Relaxed point defects in AlHf4N3 (P63/mmc)

Each is one defect in a periodic cell, named by the atoms that it adds and removes. Nearby atoms may have rearranged, and its site needn't be the most stable one. Unless it was free, the lattice is the bulk crystal's, which may come from another functional.

One interstitial B atom (Al14BHf56N42), relaxed in r2SCAN with the lattice free:
113
Lattice="6.3847 5.5293 0 1.5962 -8.294 0 0 0 -24.6399" pbc="T T T"
Hf 1.597 -6.46 -23.32
Hf 3.197 -3.692 -23.314
Hf 6.384 -3.695 -23.309
Hf 1.598 -0.935 -23.314
Hf 4.786 -0.929 -23.314
Hf 3.195 1.833 -23.309
Hf 6.387 1.836 -23.309
N 1.598 -4.618 -22.076
N 4.788 -4.617 -22.072
N 3.193 -1.852 -22.068
N 6.387 -1.85 -22.076
N 1.596 0.913 -22.076
N 4.791 0.912 -22.072
N 6.386 3.679 -22.072
Hf 3.193 -5.537 -20.765
Hf 1.597 -2.773 -20.764
Hf 4.789 -2.774 -20.764
Hf 0.002 -0.009 -20.765
Hf 3.194 -0.009 -20.764
Hf 6.386 -0.01 -20.765
Hf 4.79 2.756 -20.77
Al 1.597 -6.46 -18.488
Al 3.191 -3.695 -18.488
Al 6.39 -3.693 -18.488
Al 1.598 -0.928 -18.488
Al 4.791 -0.932 -18.488
Al 3.19 1.837 -18.488
Al 6.385 1.83 -18.488
Hf 3.193 -5.537 -16.211
Hf 1.597 -2.773 -16.213
Hf 4.789 -2.774 -16.213
Hf 0.002 -0.009 -16.211
Hf 3.194 -0.009 -16.213
Hf 6.386 -0.01 -16.211
Hf 4.79 2.756 -16.207
N 1.598 -4.618 -14.9
N 4.788 -4.617 -14.904
N 3.193 -1.852 -14.908
N 6.387 -1.85 -14.9
N 1.596 0.913 -14.9
N 4.791 0.912 -14.904
N 6.386 3.679 -14.904
Hf 1.597 -6.46 -13.656
Hf 3.197 -3.692 -13.662
Hf 6.384 -3.695 -13.667
Hf 1.598 -0.935 -13.662
Hf 4.786 -0.929 -13.662
Hf 3.195 1.833 -13.667
Hf 6.387 1.836 -13.667
N 3.187 -5.542 -12.306
N 1.594 -2.78 -12.314
N 4.796 -2.773 -12.314
N 0.001 -0.001 -12.306
N 3.19 -0.003 -12.314
N 6.393 -0.012 -12.306
N 4.79 2.756 -12.309
Hf 4.775 -4.621 -10.963
Hf 3.193 -1.852 -10.978
Hf 4.801 0.903 -10.963
Hf 6.389 3.692 -10.963
Hf 1.594 -4.603 -10.943
Hf 6.376 -1.861 -10.943
Hf 1.611 0.909 -10.943
N 1.597 -6.46 -9.713
N 3.183 -3.737 -9.723
N 6.402 -3.684 -9.721
N 1.566 -0.9 -9.723
N 4.832 -0.919 -9.723
N 3.176 1.843 -9.721
N 6.387 1.815 -9.721
Hf 4.758 -2.787 -8.475
Hf 1.601 -2.739 -8.475
Hf 3.221 -0.029 -8.475
Hf 4.79 2.756 -8.468
Hf 3.176 -5.576 -8.291
Hf 7.958 -2.739 -8.291
Hf 6.427 -0.005 -8.291
B 1.597 -6.46 -6.168
Al 4.954 -4.535 -6.168
Al 1.697 -4.283 -6.168
Al 3.193 -1.852 -6.168
Al 6.047 -1.932 -6.168
Al 1.836 0.659 -6.168
Al 4.637 1.015 -6.168
Al 6.374 3.494 -6.168
Hf 3.176 -5.576 -4.046
Hf 7.958 -2.739 -4.046
Hf 6.427 -0.005 -4.046
Hf 4.758 -2.787 -3.861
Hf 1.601 -2.739 -3.861
Hf 3.221 -0.029 -3.861
Hf 4.79 2.756 -3.869
N 1.597 -6.46 -2.623
N 3.183 -3.737 -2.614
N 6.402 -3.684 -2.616
N 1.566 -0.9 -2.614
N 4.832 -0.919 -2.614
N 3.176 1.843 -2.616
N 6.387 1.815 -2.616
Hf 1.594 -4.603 -1.394
Hf 4.775 -4.621 -1.374
Hf 3.193 -1.852 -1.359
Hf 6.376 -1.861 -1.394
Hf 1.611 0.909 -1.394
Hf 4.801 0.903 -1.374
Hf 6.389 3.692 -1.374
N 3.187 -5.542 -0.031
N 1.594 -2.78 -0.023
N 4.796 -2.773 -0.023
N 0.001 -0.001 -0.031
N 3.19 -0.003 -0.023
N 6.393 -0.012 -0.031
N 4.79 2.756 -0.028
